Relaxed structures from a DFT study of these cases:
- a Ga dangling bond (backed by three N) near the interface of SiO2 on the polar faces of GaN
- a Ga dangling bond (backed by three N) with added O near the interface of SiO2 on the polar faces of GaN

They can include metastable forms and reference structures, such as a clean host or a free molecule. Learned potentials proposed many of the starting structures, and made any amorphous part.

A periodic cell (Ga79H5N75O74Si33, charge -1), relaxed in HSE06:
266
Lattice="11.4786 0 0 -0.4415 11.4701 0 0.483 -0.349 25.1699" pbc="T T T"
N 2.308 8.866 0.437
N 8.46 7.225 0.51
N 4.597 11.132 0.609
N 9.384 4.202 0.698
N 6.252 4.896 0.742
N 3.23 5.749 0.713
N 0.122 6.496 0.719
N 5.416 8.03 0.691
N 1.893 0.475 0.849
N 1.013 3.484 0.848
N 10.712 9.581 0.823
N 7.72 10.37 0.846
N 10.314 1.205 0.904
N 7.2 1.94 0.897
N 4.119 2.736 0.965
Ga 4.077 9.365 1.225
Ga 8.016 5.451 1.269
Ga 1.886 7.077 1.266
Ga 10.258 7.753 1.259
Ga 7.2 8.565 1.336
Ga 1.032 10.102 1.321
Ga 6.761 0.13 1.397
Ga 3.722 0.899 1.358
Ga 8.979 2.449 1.438
Ga 2.769 4.009 1.433
Ga 11.126 4.755 1.367
Ga 5.004 6.219 1.373
Ga 0.565 1.718 1.498
Ga 5.887 3.202 1.529
Ga 9.455 10.904 1.493
N 1.905 7.056 3.239
N 10.252 7.788 3.239
N 4.098 9.325 3.217
N 6.761 0.131 3.348
N 3.686 0.898 3.326
N 11.148 4.736 3.317
N 8.062 5.508 3.252
N 4.994 6.269 3.308
N 7.194 8.549 3.283
N 1.026 10.075 3.275
N 0.587 1.688 3.411
N 8.957 2.448 3.38
N 5.881 3.203 3.437
N 2.775 3.989 3.36
N 9.419 10.856 3.409
Ga 3.224 5.782 3.944
Ga 0.126 6.538 3.9
Ga 8.51 7.271 3.942
Ga 5.419 8.059 3.936
Ga 2.357 8.821 3.931
Ga 10.741 9.553 3.949
Ga 1.917 0.384 3.958
Ga 10.291 1.179 4.022
Ga 7.202 1.909 4.021
Ga 4.095 2.688 3.996
Ga 1.006 3.484 3.991
Ga 9.374 4.247 3.965
Ga 6.32 5.01 3.988
Ga 7.643 10.327 3.988
Ga 4.553 11.085 3.961
N 1.904 0.376 5.896
N 4.099 2.693 5.932
N 1.007 3.47 5.914
N 9.367 4.24 5.906
N 6.31 5.011 5.928
N 3.243 5.769 5.881
N 0.137 6.537 5.861
N 8.509 7.278 5.897
N 5.434 8.051 5.904
N 2.366 8.82 5.883
N 10.742 9.565 5.891
N 7.647 10.328 5.938
N 4.561 11.085 5.91
N 10.293 1.164 5.953
N 7.196 1.913 5.95
Ga 3.665 0.887 6.533
Ga 0.599 1.668 6.548
Ga 2.773 3.996 6.532
Ga 11.145 4.746 6.501
Ga 1.92 7.032 6.51
Ga 10.273 7.798 6.535
Ga 6.76 0.128 6.589
Ga 8.963 2.442 6.566
Ga 5.881 3.216 6.554
Ga 8.061 5.511 6.599
Ga 4.987 6.274 6.593
Ga 7.197 8.551 6.586
Ga 4.123 9.317 6.587
Ga 1.022 10.069 6.554
Ga 9.425 10.836 6.576
N 11.125 4.74 8.422
N 1.95 7.013 8.438
N 6.765 0.132 8.536
N 3.659 0.888 8.456
N 0.626 1.664 8.477
N 8.969 2.429 8.494
N 5.889 3.221 8.487
N 2.758 3.999 8.457
N 10.259 7.799 8.476
N 7.205 8.558 8.545
N 1.022 10.048 8.497
N 9.449 10.835 8.524
N 8.042 5.506 8.556
N 4.988 6.267 8.562
N 4.139 9.319 8.552
Ga 4.088 2.698 9.021
Ga 0.16 6.528 8.987
Ga 10.338 1.178 9.122
Ga 7.2 1.934 9.149
Ga 0.98 3.484 9.071
Ga 9.382 4.211 9.135
Ga 2.347 8.777 9.134
Ga 1.92 0.358 9.168
Ga 6.278 4.976 9.25
Ga 3.221 5.731 9.217
Ga 8.516 7.282 9.207
Ga 5.465 8.03 9.229
Ga 10.756 9.542 9.204
Ga 7.684 10.349 9.197
Ga 4.535 11.15 9.174
N 4.082 2.731 10.882
N 0.216 6.553 10.851
N 10.408 1.211 11.026
N 0.882 3.549 10.995
N 1.924 0.281 11.098
N 7.196 1.939 11.084
N 9.358 4.196 11.072
N 2.398 8.74 11.07
N 7.75 10.386 11.13
N 4.491 11.191 11.146
N 3.219 5.659 11.19
N 8.507 7.269 11.187
N 5.478 8.052 11.243
N 10.787 9.468 11.206
N 6.238 4.955 11.252
Ga 11.1 4.87 11.542
Ga 4.125 9.371 11.48
Ga 6.771 0.164 11.722
Ga 0.729 1.699 11.715
Ga 9 2.38 11.712
Ga 5.777 3.097 11.703
Ga 2.677 3.8 11.65
Ga 10.346 7.617 11.65
Ga 9.571 10.907 11.74
Ga 8.034 5.443 11.781
Ga 1.893 6.969 11.788
Ga 1.095 10.003 11.84
Ga 3.575 1.139 11.858
Ga 7.274 8.64 11.902
Ga 4.925 6.248 11.969
O 2.232 2.279 12.809
O 10.654 6.009 13.053
O 5.016 2.142 13.201
H 1.659 6.918 13.299
O 10.714 -0.052 13.376
O 6.126 11.229 13.443
O 8.918 1.904 13.46
O 8.213 5.284 13.571
O 1.484 9.714 13.594
O 7.419 8.948 13.702
O 4.787 6.37 13.796
Si 9.64 5.54 14.245
Si 9.72 0.807 14.333
Si 6.984 10.326 14.45
Si 5.003 2.446 14.801
O 6.096 3.649 14.939
O 3.145 8.065 14.944
Si 2.334 9.469 14.918
O 10.17 4.213 14.978
O 3.443 10.657 14.992
O 8.271 11.177 14.99
Si 3.893 6.642 15.11
O 2.76 5.452 15.217
O 3.557 2.954 15.307
O 9.641 6.781 15.294
O 10.56 1.619 15.471
O 5.407 1.177 15.714
O 0.99 3.43 15.727
O 5.958 10.14 15.708
Si 10.895 3.132 15.934
Si 2.488 4.002 15.896
Si 4.661 11.072 15.972
O 7.37 5.83 16.071
Si 6.8 4.301 16.224
O 1.44 9.519 16.255
Si 8.533 6.922 16.445
O 4.727 6.69 16.547
O 7.929 3.281 16.743
O 8.177 8.495 16.656
O 10.446 9.896 16.886
O 5.663 4.407 17.379
O 10.367 3.288 17.485
O 2.668 4.173 17.473
Si 0.449 9.59 17.492
Si 8.966 9.643 17.495
O 4.193 10.833 17.503
O 8.033 10.94 17.727
Si 5.266 5.9 17.88
O 9.12 6.463 17.882
Si 8.845 3.175 18.076
O 0.485 8.176 18.308
O 0.903 10.789 18.507
O 6.601 6.417 18.703
O 8.565 1.8 18.864
Si 2.741 4.869 18.903
Si 4.85 -0.171 19.029
Si 7.976 0.307 19.029
O 4.073 5.798 18.964
O 9.318 9.175 19.015
O 8.39 4.351 19.111
Si 8.138 5.956 19.067
O 6.387 0.282 19.191
O 1.45 5.805 19.175
O 3.965 1.163 19.288
Si 0.973 7.296 19.578
O 2.845 3.64 19.929
Si 1.173 -0.157 20.036
O 4 10.051 20.008
O 2.256 8.033 20.223
O 1.622 1.378 20.286
Si 3.091 2.095 20.285
Si 9.405 10.089 20.352
O 8.124 11.066 20.369
O 10.67 11.087 20.442
O 8.595 6.61 20.464
O 11.227 7.118 20.647
Si 2.846 9.363 20.926
O 1.642 10.434 21.034
Si 9.766 7.357 21.294
O 9.486 8.943 21.472
O 3.93 2.201 21.662
O 5.338 0.058 22.348
O 3.233 8.92 22.447
Si 4.816 1.498 22.798
O 9.654 6.765 22.824
O 5.722 8.976 23.418
O 4.938 4.515 23.489
O 11.064 4.611 23.542
O 1.132 7.657 23.523
O 9.797 2.248 23.613
O 6.028 2.267 23.556
O 8.369 4.422 23.634
O 2.342 5.059 23.561
O 1.121 1.183 23.738
O 6.976 6.582 23.658
O 7.787 -0.236 23.813
O 4.277 6.935 23.812
Si 2.305 8.705 23.779
O 8.314 8.651 23.829
Ga 5.6 10.718 23.786
O 9.904 10.664 23.833
Ga 0.775 5.906 23.933
Si 8.529 7.068 23.944
O 1.676 10.21 23.869
O 3.692 1.063 23.951
Si 9.799 3.784 24.047
Ga 6.608 4.021 23.963
Ga 10.856 0.902 24.105
Si 3.789 5.403 24.09
Si 5.741 7.577 24.094
Si 2.319 0.287 24.264
Si 8.442 10.181 24.252
H 7.655 1.552 25.044
H 1.504 3.08 24.997
H 11.141 9.351 24.979
H 4.684 2.4 25.122
